Crystal record: BaSb2As2O11 (R-3m)

BaSb2As2O11 was modelled from BaTa2As2O11 (R-3m; itself a constructed crystal) by replacing Ta by Sb.

How was it computed?
The geometry is from HSE06 (our DFT code, 420 eV cutoff) under symmetry constraints. Values from r2SCAN (our DFT code) and the machine-learned potential MACE-MPA-0 follow a separate relaxation.

Computing times, on virtual CPUs of a shared AMD EPYC server
Method | k-points | One run
HSE06 (our DFT code) | 4×4×4 | 78 s on 2 CPUs
r2SCAN (our DFT code) | 6×6×6 | 94 s on 1 CPU
r2SCAN+D3(BJ) (our DFT code) | 6×6×6 | 67 s on 1 CPU
MS0 (VASP) | 6×6×6 | not given
DD-PBE0 (our DFT code) | 3×3×3 | 73 s on 2 CPUs
MACE-MPA-0 | n/a | under 1 s on 1 CPU
One run is the wall time to compute the 16-atom cell from scratch, at fixed geometry with those k-points, plus any analysis of its bands, orbitals and charges, which differs between methods. One run of DD-PBE0 (our DFT code) leaves out the run for its permittivity. Semilocal runs correct the energies, forces and stresses of HSE06 (our DFT code) for a coarse k-mesh, and a single run's time leaves them out.

A machine-learned potential finds that this structure, once disturbed, distorts and gains at least 86 meV per atom. Spin-orbit coupling is left out of the properties listed below, though the crystal holds Sb.

Where are the atoms?
data_BaSb2As2O11
_symmetry_space_group_name_H-M 'R-3m'
_symmetry_Int_Tables_number 166
_cell_length_a 5.408
_cell_length_b 5.408
_cell_length_c 29.323
_cell_angle_alpha 90
_cell_angle_beta 90
_cell_angle_gamma 120
loop_
_atom_site_label
_atom_site_fract_x
_atom_site_fract_y
_atom_site_fract_z
O1 0 0 0.3463
O2 0 0.5 0.5
O3 0.16 0.32 0.0853
As1 0 0 0.4024
Ba1 0 0 0
Sb1 0 0 0.1316

What does the calculation predict?
Band gap (eV): HSE06 gives 3.04, r2SCAN gives 1.85
Formation energy (eV/atom): HSE06 gives −1.526, r2SCAN gives −1.636
Volume per atom (Å³): HSE06 gives 15.47, r2SCAN gives 15.45, MACE-MPA-0 gives 16.37
Bulk modulus (GPa): MACE-MPA-0 gives 77

In HSE06 the gap is direct. In VASP, PBEsol gives a band gap of 0.89 eV (while in our DFT code it gives 1.05 eV). Local-orbital PBEsol in the program CP2K disagrees on the band gap, giving 0.17 eV. The hybrid DD-PBE0 in our DFT code disagrees on the band gap, giving 4.47 eV.

What is known of its stability?
At 0 K, HSE06 finds it unstable, with imaginary vibration at the zone centre (down to 175i cm⁻¹).